Relaxed surfaces of InRh2Sn2 (P-3m1)

Miller indices refer to the conventional cell with roughly a = 4.5 Å, c = 5.5 Å. A slab's termination, or an adsorbate's site, needn't be the most stable one. Unless it was free, the lattice is the bulk crystal's, which may come from another functional.

A (0001) slab (2 In, 4 Rh and 4 Sn atoms), relaxed in r2SCAN:
10
Lattice="4.5478 0 0 -2.2739 3.9385 0 0 0 23.4567" pbc="T T F"
Sn 0 2.626 7.21
Rh 2.274 1.313 8.171
In 0 0 8.959
Rh 0 2.626 9.942
Sn 2.274 1.313 10.834
Sn 0 2.626 12.623
Rh 2.274 1.313 13.514
In 0 0 14.498
Rh 0 2.626 15.286
Sn 2.274 1.313 16.247

A (0001) slab with H added as an adsorbate (1 H, 6 In, 12 Rh and 12 Sn atoms), relaxed in r2SCAN with the first 15 atoms held:
31
Lattice="0 7.8771 0 -6.8217 3.9385 0 0 0 23.4567" pbc="T T F"
Sn -4.548 2.626 5.96
Sn 0 2.626 5.96
Sn -2.274 6.564 5.96
Rh -2.274 1.313 6.921
Rh -4.548 5.251 6.921
Rh 0 5.251 6.921
In 0 0 7.709
In -2.274 3.939 7.709
In -4.548 7.877 7.709
Rh -4.548 2.626 8.692
Rh 0 2.626 8.692
Rh -2.274 6.564 8.692
Sn -2.274 1.313 9.584
Sn -4.548 5.251 9.584
Sn 0 5.251 9.584
Sn -4.548 2.628 11.365
Sn 0 2.628 11.38
Sn -2.274 6.567 11.38
Rh -2.281 1.32 12.279
Rh -4.548 5.246 12.277
Rh -6.815 9.197 12.279
In -6.804 3.931 13.25
In -2.292 3.931 13.25
In -4.548 7.904 13.251
Rh -6.82 6.568 14.024
Rh -2.275 6.568 14.024
Rh -4.548 2.633 14.16
Sn -2.213 1.282 15.029
Sn -0.061 5.221 15.029
Sn -4.548 5.325 15.026
H -4.548 10.502 15.754

A (0001) slab with S added as an adsorbate (6 In, 12 Rh, 1 S and 12 Sn atoms), relaxed in r2SCAN with the first 15 atoms held:
31
Lattice="0 7.8771 0 -6.8217 3.9385 0 0 0 23.4567" pbc="T T F"
Sn -4.548 2.626 5.96
Sn 0 2.626 5.96
Sn -2.274 6.564 5.96
Rh -2.274 1.313 6.921
Rh -4.548 5.251 6.921
Rh 0 5.251 6.921
In 0 0 7.709
In -2.274 3.939 7.709
In -4.548 7.877 7.709
Rh -4.548 2.626 8.692
Rh 0 2.626 8.692
Rh -2.274 6.564 8.692
Sn -2.274 1.313 9.584
Sn -4.548 5.251 9.584
Sn 0 5.251 9.584
Sn -0.002 2.62 11.366
Sn -2.267 6.568 11.359
Sn -4.554 10.504 11.366
Rh -4.547 5.252 12.235
Rh -2.276 1.328 12.304
Rh -6.81 9.18 12.304
In -2.259 3.94 13.205
In -0.047 7.85 13.199
In -4.539 7.89 13.205
Rh -4.529 2.627 14.019
Rh -2.469 6.452 14.01
Rh -6.811 6.58 14.019
Sn -4.69 5.169 14.986
Sn -2.2 1.422 15.116
Sn -6.69 9.199 15.116
S -1.61 6.947 16.151

A (0001) slab with S added as an adsorbate (6 In, 12 Rh, 1 S and 12 Sn atoms), relaxed in r2SCAN with the first 15 atoms held:
31
Lattice="0 7.8771 0 -6.8217 3.9385 0 0 0 23.4567" pbc="T T F"
Sn -4.548 2.626 5.96
Sn 0 2.626 5.96
Sn -2.274 6.564 5.96
Rh -2.274 1.313 6.921
Rh -4.548 5.251 6.921
Rh 0 5.251 6.921
In 0 0 7.709
In -2.274 3.939 7.709
In -4.548 7.877 7.709
Rh -4.548 2.626 8.692
Rh 0 2.626 8.692
Rh -2.274 6.564 8.692
Sn -2.274 1.313 9.584
Sn -4.548 5.251 9.584
Sn 0 5.251 9.584
Sn -6.808 6.556 11.365
Sn -2.277 6.591 11.364
Sn -4.573 10.492 11.364
Rh -2.273 1.318 12.255
Rh -0.004 5.248 12.255
Rh -4.551 5.253 12.324
In -2.283 3.944 13.105
In -6.803 3.991 13.258
In -4.584 7.834 13.258
Rh -2.256 6.576 14.015
Rh -4.549 10.482 14.015
Rh -0.148 2.711 14.06
Sn -0.018 5.349 15.009
Sn -2.368 9.157 15.009
Sn -4.271 5.092 15.12
S -6.131 6.166 16.23

A (0001) slab with S added as an adsorbate (6 In, 12 Rh, 1 S and 12 Sn atoms), relaxed in r2SCAN with the first 15 atoms held:
31
Lattice="0 7.8771 0 -6.8217 3.9385 0 0 0 23.4567" pbc="T T F"
Sn -4.548 2.626 5.96
Sn 0 2.626 5.96
Sn -2.274 6.564 5.96
Rh -2.274 1.313 6.921
Rh -4.548 5.251 6.921
Rh 0 5.251 6.921
In 0 0 7.709
In -2.274 3.939 7.709
In -4.548 7.877 7.709
Rh -4.548 2.626 8.692
Rh 0 2.626 8.692
Rh -2.274 6.564 8.692
Sn -2.274 1.313 9.584
Sn -4.548 5.251 9.584
Sn 0 5.251 9.584
Sn 0 2.626 11.288
Sn -4.548 2.626 11.384
Sn -2.274 6.564 11.384
Rh -4.482 5.214 12.281
Rh 0 5.327 12.281
Rh -2.339 9.152 12.281
In 0 0.021 13.243
In -2.255 3.928 13.243
In -4.566 7.866 13.243
Rh 0 2.626 13.826
Rh -4.548 2.626 14.056
Rh -2.274 6.564 14.056
Sn -4.52 5.235 15.128
Sn 0 5.283 15.128
Sn -2.302 9.174 15.128
S 0 2.626 16.193
